Relaxed structures: In0.3125Ga0.6875As0.75Sb0.25/In0.0625Al0.8125Ga0.125As0.625Sb0.375 on InP(001)

Each layer is strained to the substrate's lattice, and an alloy is one quasirandom cell.

Bulk In0.0625Al0.8125Ga0.125As0.625Sb0.375, strained in its (001) plane (13 Al, 10 As, 2 Ga, 1 In and 6 Sb atoms), relaxed in r2SCAN+rVV10:
32
Lattice="8.3226 0 0 0 8.3226 0 0 0 11.7166" pbc="T T T"
Al 0.022 0.104 0.827
Ga 0.022 4.062 0.816
Al 4.149 0.009 0.944
Ga 4.148 4.154 0.913
As 2.057 0.035 2.241
As 6.27 0.034 2.237
As 2.05 4.131 2.259
As 6.278 4.131 2.256
Al 1.992 6.255 3.541
Al 2.08 2.071 3.639
Al 6.339 6.256 3.58
Al 6.234 2.069 3.674
As 0.023 1.993 4.981
As 0.031 6.34 4.984
As 4.124 2.077 5.051
Sb 4.137 6.234 5.079
Al 0.098 0.012 6.442
In 0.076 4.163 6.452
Al 4.052 0.119 6.554
Al 4.048 4.031 6.555
As 2.038 0.038 7.996
Sb 6.274 0.044 7.991
As 2.128 4.119 8.081
Sb 6.179 4.114 8.078
Al 2.089 6.251 9.364
Al 1.989 2.067 9.484
Al 6.226 6.261 9.546
Al 6.37 2.059 9.675
Sb 0.043 6.239 11.04
As 0.062 2.073 11.058
Sb 4.134 2.068 11.059
Sb 4.111 6.257 11.069

A superlattice of the two layers (19 Al, 35 As, 19 Ga, 10 In and 13 Sb atoms), relaxed in r2SCAN:
96
Lattice="8.3226 0 0 0 8.3226 0 0 0 35.331" pbc="T T T"
Ga 4.18 0.078 0.611
Ga 4.102 4.054 0.613
Ga 0.057 4.163 0.589
In 8.288 8.306 0.639
As 2.196 0.035 2.018
As 2.083 4.111 2.019
Sb 6.233 4.21 2.147
As 6.106 8.275 2.129
In 2.207 6.254 3.545
In 2.111 2.045 3.677
Ga 6.09 6.361 3.655
In 6.219 1.968 3.784
Sb 8.25 6.39 5.119
As 0.031 1.897 5.268
As 4.214 6.294 5.252
As 4.138 2.054 5.357
In 8.31 4.091 6.625
Ga 4.176 4.194 6.592
Ga 4.159 8.321 6.776
Ga 0.006 0.034 6.856
As 2.098 0.004 8.215
As 6.228 0.013 8.231
Sb 2.184 4.175 8.258
Sb 6.138 4.161 8.28
Ga 2.125 1.977 9.709
Ga 6.198 1.986 9.727
Ga 6.211 6.348 9.717
Ga 2.112 6.362 9.699
As 0.002 2.107 11.04
As 0.014 6.225 11.023
As 4.16 2.005 11.146
As 4.147 6.318 11.131
Ga 0.065 4.177 12.409
Ga 4.096 4.16 12.414
Ga 4.164 -0.001 12.606
In 8.297 8.312 12.619
As 2.089 4.146 13.833
Sb 6.231 4.234 13.938
As 2.182 0.021 14.025
As 6.119 8.253 14.107
In 2.18 6.193 15.481
In 6.213 2.044 15.639
In 2.11 2.134 15.556
Ga 6.125 6.29 15.566
As 4.229 6.228 17.131
Sb 8.245 6.248 17.09
As 0.017 2.084 17.157
As 4.144 2.111 17.22
Al 4.167 8.318 18.505
Al 8.321 0.104 18.588
Ga 8.296 4.078 18.575
Ga 4.189 4.181 18.571
As 2.106 0.017 19.888
As 6.219 0.035 19.932
As 2.075 4.154 19.92
As 6.249 4.137 20.002
Al 2.018 6.261 21.228
Al 2.106 2.07 21.292
Al 6.316 6.271 21.296
Al 6.21 2.06 21.384
As 0.037 1.99 22.645
As 0.039 6.344 22.662
As 4.111 2.078 22.765
Sb 4.131 6.236 22.806
Al 0.105 0.015 24.125
In 0.077 4.161 24.14
Al 4.047 0.122 24.268
Al 4.045 4.029 24.272
As 2.032 0.037 25.696
Sb 6.284 0.044 25.687
As 2.123 4.118 25.792
Sb 6.183 4.111 25.791
Al 2.09 6.256 27.071
Al 1.99 2.058 27.19
Al 6.231 6.267 27.258
Al 6.374 2.049 27.386
Sb 4.133 2.039 28.772
As 0.07 2.063 28.765
Sb 0.051 6.242 28.753
Sb 4.11 6.276 28.786
Ga 0.04 4.055 30.234
Al 0.03 0.104 30.266
Ga 4.14 4.147 30.309
Al 4.146 0.007 30.426
As 6.272 4.121 31.624
As 2.033 0.038 31.732
As 6.3 0.03 31.698
As 2.067 4.116 31.691
Al 1.973 6.226 32.995
Al 6.362 6.204 32.981
Al 2.076 2.088 33.134
Al 6.253 2.109 33.091
As 0.008 6.146 34.444
As 4.178 2.072 34.48
As 8.312 2.164 34.473
Sb 4.164 6.225 34.457
